Relaxed structures: amorphous SiO2/HfO2 with an oxide layer of 75% Zr and 25% Cs

Each slab has the added oxide between SiO2 below and HfO2 above. Learned potentials melted, quenched and relaxed it. DFT then relaxed only its middle, for up to 12 steps.

A slab (Cs2Hf24O109Si24Zr6), relaxed in r2SCAN:
165
Lattice="10.5 0 0 0 10.5 0 0 0 30" pbc="T T F"
O 7.371 4.934 5.513
O 4.651 5.591 5.485
O 2.756 3.813 5.721
O 6.246 7.569 5.7
O 1.428 1.684 5.761
O 9.384 2.866 5.755
O 9.777 0.232 6.025
Si 6.162 5.963 6.002
O 4.251 1.66 6.187
Si 10.389 1.69 6.329
Si 8.045 3.649 6.342
Si 3.29 5.213 6.304
O 2.093 6.323 6.316
O 6.211 10.37 6.326
Si 2.782 2.344 6.409
O 6.855 2.518 6.365
O 8.3 8.687 6.473
Si 6.706 8.83 6.646
O 0.492 8.458 6.663
Si 5.757 1.38 6.8
Si 9.676 9.382 6.909
Si 1.117 7.121 7.355
O 6.214 5.723 7.608
O 8.59 4.231 7.782
O 3.717 4.89 7.834
O 10.267 6.33 7.841
O 10.495 1.789 7.96
O 2.528 2.356 8.028
O 6.161 8.542 8.143
O 5.701 1.542 8.413
O 9.468 9.701 8.479
O 0.676 4.146 8.645
Si 9.78 4.975 8.607
Si 5.046 5.304 8.64
O 2.06 7.514 8.626
Si 1.121 2.605 8.802
O 5.543 4.007 9.449
Si 6.094 8.008 9.645
O 5.215 6.6 9.675
Si 5.564 2.423 9.764
Si 9.121 8.949 9.889
O 7.733 8.037 9.999
O 9.241 5.016 10.115
Si 1.597 7.893 10.138
O 10.485 8.102 10.063
O 1.144 1.99 10.266
O 4.125 2.067 10.412
O 2.587 9.079 10.635
O 5.291 8.982 10.672
O 6.728 2.168 10.915
O 9.071 9.929 11.176
O 1.599 6.706 11.257
Si 3.927 9.209 11.594
Si 9.256 4.581 11.682
Si 0.911 2.144 11.853
Si 3.888 1.832 11.992
O 10.348 3.391 12.007
O 7.704 4.214 12.076
O 3.97 0.223 12.225
Si 6.72 2.9 12.42
O 9.692 6.003 12.368
O 0.392 0.749 12.484
O 2.421 2.402 12.46
Si 0.554 6.9 12.514
Si 9.908 9.942 12.587
O 0.211 8.491 12.736
O 5.106 2.632 12.762
O 3.88 8.134 12.764
Cs 6.983 7.126 13.114
O 4.613 5.242 13.65
O 1.336 6.259 13.763
O 8.953 10.084 13.846
O 7.361 2.51 13.872
Zr 3.545 6.609 14.13
O 9.41 4.169 14.644
Si 8.275 3.133 15.136
Zr 0.707 4.93 15.407
O 4.63 7.508 15.637
O 7.706 8.297 15.602
O 8.954 1.768 15.776
Cs 4.566 2.387 15.892
O 1.227 3.067 15.908
Zr 8.66 10.04 15.864
O 2.496 6.086 15.957
O 7.361 3.814 16.3
Zr 6.114 8.225 16.818
O 10.417 10.323 16.844
O 10.499 5.579 16.998
O 7.042 10.258 17.047
Zr 0.106 1.977 17.099
O 3.914 9.428 17.097
Hf 3.032 7.58 17.218
O 6.845 6.585 17.699
Zr 7.414 4.759 18.135
O 9.614 3.358 18.252
O 4.424 6.819 18.362
O 1.479 1.208 18.512
O 5.404 4.093 18.592
O 2.053 3.799 18.697
O 1.964 6.376 18.718
O 8.907 8.889 18.719
O 1.97 8.974 18.659
O 9.036 0.95 18.782
O 5.679 8.998 18.82
O 5.429 1.079 18.883
Hf 0.3 5.012 18.977
Hf 0.155 10.048 19.034
Hf 3.895 10.108 19.032
Hf 3.653 4.948 19.14
O 8.941 5.835 19.07
Hf 7.308 10.252 19.154
O 7.429 3.484 19.907
Hf 1.956 2.326 20.247
Hf 9.094 2.369 20.247
Hf 5.621 2.542 20.208
Hf 5.535 7.519 20.282
Hf 8.856 7.47 20.267
Hf 1.93 7.647 20.346
O 3.783 3.429 20.51
O 0.241 3.513 20.524
O 0.18 8.673 20.512
O 3.771 8.7 20.478
O 3.424 0.875 20.613
O 7.244 8.765 20.62
O 0.243 0.898 20.711
O 7.254 1.081 20.738
O 0.33 6.206 20.715
O 7.054 6.238 20.719
O 3.75 6.153 20.754
O 1.957 2.109 22.385
O 5.451 2.107 22.379
O 8.96 2.111 22.377
O 1.957 7.357 22.381
O 5.455 7.358 22.381
O 8.958 7.361 22.379
O 1.955 4.835 22.575
O 5.452 4.837 22.57
O 8.954 4.839 22.572
O 1.958 10.084 22.573
O 5.453 10.086 22.577
O 8.957 10.09 22.573
Hf 0.208 0.706 22.866
Hf 3.705 0.705 22.87
Hf 7.205 0.704 22.864
Hf 0.204 5.955 22.864
Hf 3.704 5.956 22.866
Hf 7.204 5.956 22.864
Hf 1.955 3.371 23.966
Hf 5.453 3.37 23.96
Hf 8.955 3.369 23.959
Hf 1.955 8.62 23.964
Hf 5.455 8.619 23.965
Hf 8.956 8.622 23.961
O 0.205 2.081 24.336
O 3.706 2.082 24.339
O 7.206 2.08 24.33
O 0.205 7.332 24.333
O 3.704 7.331 24.336
O 7.206 7.331 24.333
O 0.202 4.522 24.39
O 3.705 4.523 24.392
O 7.202 4.52 24.386
O 0.206 9.774 24.391
O 3.704 9.772 24.397
O 7.205 9.772 24.39

A slab (Cs2Hf24O109Si24Zr6), relaxed in r2SCAN:
165
Lattice="10.5 0 0 0 10.5 0 0 0 30" pbc="T T F"
O 0.847 8.879 5.392
O 0.932 1.259 5.607
O 0.265 6.257 5.719
O 2.784 7.264 5.734
Si 1.23 7.497 6.162
Si 0.783 10.255 6.243
O 1.045 3.868 6.312
O 5.348 8.243 6.344
O 8.918 4.305 6.381
O 4.71 5.647 6.472
Si 10.377 4.962 6.625
Si 4.135 7.156 6.591
Si 1.398 2.364 6.736
O 9.794 10.191 6.839
O 8.168 1.87 6.962
O 2.973 2.084 7.038
O 4.761 0.127 7.128
O 6.418 3.913 7.159
Si 7.937 3.423 7.336
O 7.31 9.97 7.344
O 2.071 10.156 7.261
Si 5.804 9.42 7.412
Si 8.584 0.428 7.586
Si 3.33 0.616 7.668
Si 5.347 4.935 7.787
O 1.03 7.616 7.791
O 0.608 2.029 8.117
O 3.703 7.353 8.15
O 10.328 5.417 8.188
O 4.253 4.157 8.697
O 5.888 6.121 8.81
O 8.192 3.64 8.909
O 5.713 8.797 8.916
Si 0.256 6.779 8.956
O 9.165 0.664 9.108
Si 4.938 7.411 9.206
O 3.46 0.611 9.275
O 9.457 7.719 9.402
Si 10.495 1.509 9.504
O 2.483 2.837 10.182
Si 3.848 3.725 10.223
O 1.187 6.613 10.236
O 1.068 0.641 10.369
O 10.101 2.766 10.431
Si 8.536 3.18 10.44
Si 2.584 1.24 10.456
O 4.572 7.337 10.769
Si 8.79 8.167 10.834
O 4.936 2.734 10.951
O 7.8 1.903 11.114
O 3.529 5.007 11.147
O 8.174 9.655 11.062
O 7.62 7.102 11.153
O 8.444 4.503 11.399
O 5.969 5.273 11.797
Si 4.557 6.084 11.821
Si 0.822 6.891 11.791
Si 7.558 0.458 11.891
O 3.312 0.908 11.853
O 9.998 7.856 11.893
O 5.928 0.46 11.976
Si 7.475 5.725 11.973
Si 4.79 1.605 12.15
O 0.641 5.407 12.451
O 1.926 7.532 12.72
O 4.234 6.452 13.326
O 8.197 0.369 13.37
Cs 0.956 10.17 13.4
O 8.043 5.84 13.482
O 4.776 2.234 13.62
Zr 9.675 4.646 13.62
O 9.312 2.807 13.904
Zr 2.388 5.935 14.045
O 2.972 4.06 14.177
Si 3.703 2.751 14.778
O 2.59 1.578 14.971
Zr 8.558 1.4 15.098
O 0.404 5.081 15.055
O 6.786 2.006 15.733
O 2.323 6.87 15.729
Cs 6.985 7.498 15.944
O 10.258 0.916 16.059
O 4.388 3.096 16.208
O 10.006 8.956 16.334
Hf 1.614 1.256 16.688
O 5.142 10.408 16.702
O 7.75 0.074 16.81
O 2.28 9.83 16.755
Si 6.34 0.969 16.915
Zr 1.133 8.02 16.9
Hf 0.545 4.625 17.047
O 1.947 3.193 17.115
O 9.621 3.278 17.155
O 10.344 6.495 17.321
Zr 9.411 10.04 17.973
Hf 3.806 3.332 18.131
Hf 3.823 9.787 18.107
O 3.185 1.279 18.302
O 5.996 1.727 18.338
O 2.56 5.164 18.4
O 2.687 7.985 18.411
O 7.869 5.47 18.465
O 0.552 1.138 18.609
O 5.15 4.849 18.647
O 5.242 8.26 18.665
O 8.176 8.514 18.823
O 0.24 8.581 18.795
Hf 9.623 2.731 19.113
O 0.001 4.707 19.092
Zr 4.033 6.539 19.087
O 8.51 0.97 19.222
Hf 9.296 6.707 19.162
O 2.802 3.144 20.01
Hf 6.77 4.914 20.032
O 3.001 9.964 20.019
Hf 1.916 1.232 20.225
Hf 6.801 1.571 20.224
O 8.035 3.29 20.157
Hf 6.664 8.276 20.17
Hf 1.628 4.802 20.301
Hf 1.598 8.418 20.316
O 2.721 6.564 20.589
O 5.435 6.598 20.614
O 7.871 6.645 20.645
O 0.26 6.692 20.644
O 6.089 10.165 20.617
O 0.433 2.894 20.687
O 5.61 3.123 20.664
O 0.614 10.16 20.781
O 3.909 1.37 22.294
O 9.156 1.368 22.291
O 3.904 4.862 22.296
O 9.153 4.862 22.298
O 3.907 8.361 22.297
O 9.156 8.358 22.296
O 1.182 1.364 22.491
O 6.433 1.363 22.486
O 1.179 4.863 22.499
O 6.43 4.862 22.493
O 1.181 8.361 22.494
O 6.431 8.362 22.491
Hf 0.066 3.112 22.783
Hf 5.316 3.112 22.779
Hf 0.067 6.612 22.786
Hf 5.316 6.61 22.78
Hf 0.07 10.113 22.778
Hf 5.319 10.113 22.78
Hf 2.654 1.363 23.878
Hf 7.903 1.363 23.875
Hf 2.653 4.861 23.883
Hf 7.901 4.861 23.881
Hf 2.652 8.361 23.881
Hf 7.902 8.361 23.879
O 3.947 10.115 24.25
O 9.195 10.115 24.245
O 1.504 3.111 24.31
O 3.945 3.112 24.253
O 6.754 3.111 24.304
O 9.195 3.111 24.255
O 1.504 6.614 24.314
O 3.944 6.612 24.251
O 6.753 6.613 24.307
O 9.194 6.612 24.256
O 1.506 10.113 24.304
O 6.756 10.114 24.304
